Relaxed point defects in MgHg3Se4 (P-43m)

Each is one defect in a periodic cell, named by the atoms that it adds and removes. Nearby atoms may have rearranged, and its site needn't be the most stable one. Unless it was free, the lattice is the bulk crystal's, which may come from another functional.

One interstitial Au atom (AuHg18Mg6Se24, charge +3), relaxed in r2SCAN+rVV10:
49
Lattice="-6.0885 -6.0885 6.0885 -6.0885 6.0885 6.0885 -6.0885 0 -12.1769" pbc="T T T"
Se -7.656 1.448 -7.597
Hg -9.353 -2.746 -6.14
Mg -6.155 0.026 -6.107
Hg -9.136 3.04 -6.069
Se -7.523 -1.581 -4.656
Se -4.655 1.508 -4.655
Se -10.692 1.491 -4.572
Se -10.918 -4.628 -4.495
Hg -9.03 -0.026 -3.182
Hg -12.059 3.28 -3.241
Hg -3.113 0.01 -3.06
Hg -15.154 0.009 -3.012
Hg -12.399 -2.814 -2.78
Se -10.478 -1.564 -1.573
Se -7.554 1.502 -1.588
Se -16.754 -1.479 -1.486
Se -4.637 -1.484 -1.507
Se -13.528 1.39 -1.409
Se -10.737 4.492 -1.345
Mg -11.861 -0.095 -0.075
Hg -9.05 -3.136 0.02
Mg -6.125 -0.004 -0.05
Hg -8.977 2.937 0.074
Au -14.798 0.752 0.709
Se -1.603 -1.514 1.436
Se -13.584 -1.411 1.378
Se -4.701 1.529 1.439
Se -7.526 -1.532 1.456
Se -10.602 1.446 1.49
Se -7.602 4.649 1.495
Hg -3.116 0.064 2.912
Hg -6.179 -3.158 3.027
Hg -8.964 0.017 3.001
Hg -12.075 2.985 3.009
Hg -6.106 3.119 3.039
Hg -11.877 -3.099 3.263
Hg -15.275 -0.081 3.401
Se -4.733 -1.403 4.493
Se -7.635 -4.632 4.617
Se -10.599 -1.352 4.62
Se -13.565 1.461 4.598
Se -7.536 1.528 4.607
Hg -9.238 2.951 6.003
Mg -6.164 6.02 6.044
Hg -9.167 -3.06 6.1
Mg -6.114 0.044 6.111
Mg -12.151 -0.01 6.152
Se -7.576 -1.49 7.547
Se -10.663 1.452 7.638

One interstitial Au atom (AuHg18Mg6Se24, charge +2, atomic moments summing to 0.7 μB), loosely relaxed in r2SCAN+rVV10:
49
Lattice="-6.0885 -6.0885 6.0885 -6.0885 6.0885 6.0885 -6.0885 0 -12.1769" pbc="T T T"
Se -7.615 1.455 -7.6
Hg -9.275 -2.749 -6.145
Mg -6.128 0.025 -6.101
Hg -9.132 3.023 -6.082
Se -7.534 -1.517 -4.625
Se -10.704 1.475 -4.596
Se -4.647 1.51 -4.636
Se -10.901 -4.588 -4.511
Hg -12.079 3.229 -3.217
Hg -15.181 0.006 -3.062
Hg -9.08 0.007 -3.123
Hg -3.117 -0.015 -3.072
Hg -12.353 -2.809 -2.814
Se -16.741 -1.469 -1.479
Se -10.507 -1.537 -1.513
Se -4.64 -1.492 -1.505
Se -13.553 1.432 -1.483
Se -7.564 1.498 -1.544
Se -10.731 4.497 -1.359
Mg -11.967 -0.075 -0.07
Mg -6.106 -0.001 -0.036
Hg -9.039 -3.12 0.062
Hg -9.008 2.95 0.102
Au -14.763 0.72 0.691
Se -13.58 -1.483 1.429
Se -1.571 -1.5 1.433
Se -7.534 -1.494 1.474
Se -10.652 1.447 1.487
Se -4.672 1.515 1.455
Se -7.578 4.638 1.498
Hg -3.078 0.054 2.942
Hg -6.155 -3.145 3.012
Hg -9.028 0.024 3.017
Hg -12.127 3.001 3.008
Hg -6.076 3.105 3.058
Hg -11.945 -3.081 3.243
Hg -15.291 -0.079 3.354
Se -4.702 -1.427 4.493
Se -7.613 -4.652 4.584
Se -10.598 -1.393 4.639
Se -13.597 1.464 4.6
Se -7.537 1.516 4.598
Hg -9.201 2.98 6.011
Hg -9.134 -3.107 6.082
Mg -12.159 -0.013 6.12
Mg -6.11 0.017 6.087
Mg -6.133 6.045 6.051
Se -7.578 -1.5 7.532
Se -10.675 1.463 7.589

One interstitial Au atom (AuHg36Mg12Se48, charge +1), relaxed in r2SCAN+rVV10:
97
Lattice="6.0885 12.1769 6.0885 6.0885 6.0885 -12.1769 -6.0885 12.1769 -6.0885" pbc="T T T"
Se 1.287 19.739 -16.633
Hg 2.951 18.245 -15.193
Se 4.577 13.746 -13.68
Se 1.43 16.738 -13.647
Se 4.584 19.669 -13.633
Se 4.675 25.946 -13.552
Mg 0.041 12.183 -12.159
Mg 6.015 12.249 -12.227
Mg 0 18.287 -12.217
Hg 3.013 15.237 -12.146
Hg 3.105 21.26 -12.106
Mg 6.107 30.387 -12.148
Se 4.513 10.78 -10.767
Se -1.565 16.862 -10.765
Se 1.391 13.762 -10.661
Se 4.61 16.781 -10.691
Se 1.47 19.733 -10.694
Se 4.622 22.881 -10.681
Hg 2.936 12.266 -9.155
Hg 0.042 15.577 -9.177
Hg 3.04 24.395 -9.165
Hg 6.104 27.327 -9.159
Hg 3.132 6.165 -9.143
Hg 6.017 9.524 -9.069
Hg 6.077 15.217 -9.139
Hg 3.089 18.32 -9.145
Hg 0.026 21.327 -9.117
Hg 6.141 21.348 -9.121
Hg 9.135 12.433 -8.988
Se -1.265 13.59 -7.76
Se 4.71 7.653 -7.634
Se 1.512 10.662 -7.6
Se 4.64 13.597 -7.597
Se 7.569 16.784 -7.608
Se 4.675 19.746 -7.585
Se 1.51 22.883 -7.586
Se 7.616 22.924 -7.586
Se 4.627 25.797 -7.564
Se 7.689 10.747 -7.504
Se 1.574 16.836 -7.5
Se 10.661 19.677 -7.503
Hg 3.118 21.337 -6.161
Mg 0.024 6.05 -6.071
Hg -3.025 9.141 -6.099
Hg 3.132 9.159 -6.148
Mg 0.02 12.115 -6.117
Mg 6.113 12.163 -6.057
Au -3.037 13.708 -6.115
Hg 3.162 15.189 -6.099
Hg -3.026 16.495 -6.088
Mg 6.098 18.226 -6.095
Hg 9.056 21.284 -6.094
Hg 9.079 15.299 -6.032
Mg 0.105 18.337 -6.036
Se 1.429 7.696 -4.699
Se 1.531 13.612 -4.679
Se -1.514 10.732 -4.599
Se 4.626 10.696 -4.585
Se 7.544 13.69 -4.595
Se 4.611 16.792 -4.586
Se 10.712 16.758 -4.574
Se 7.56 19.708 -4.606
Se 1.539 19.857 -4.604
Se 4.697 22.809 -4.638
Se -1.287 16.963 -4.361
Hg 3.061 6.344 -3.19
Hg -2.988 6.123 -3.087
Hg 3.022 18.303 -3.066
Hg 3.127 24.308 -3.141
Hg -0.004 9.221 -3.036
Hg 3.094 12.222 -3.026
Hg 0.076 14.975 -3
Hg 6.092 15.256 -2.994
Hg 6.088 21.247 -2.993
Hg 0.031 21.368 -3.017
Se 1.317 4.781 -1.724
Se 4.642 7.553 -1.46
Se 1.526 10.714 -1.479
Se 1.458 16.76 -1.549
Se 7.619 16.84 -1.511
Se 1.545 22.915 -1.495
Se 4.622 13.686 -1.443
Se 4.604 19.696 -1.448
Hg 9.125 15.207 -0.091
Hg 3.07 9.145 0.003
Mg 6.093 12.149 -0.015
Mg 0.032 12.151 0.024
Hg 3.061 15.33 -0.006
Mg 0.017 18.222 -0.017
Se 7.62 13.616 1.433
Se 1.491 13.705 1.444
Se 1.501 19.718 1.44
Se 1.48 7.559 1.454
Se 4.613 10.703 1.49
Se 4.679 16.744 1.538
Hg 3.014 12.211 2.995
Hg 6.04 14.959 3.029
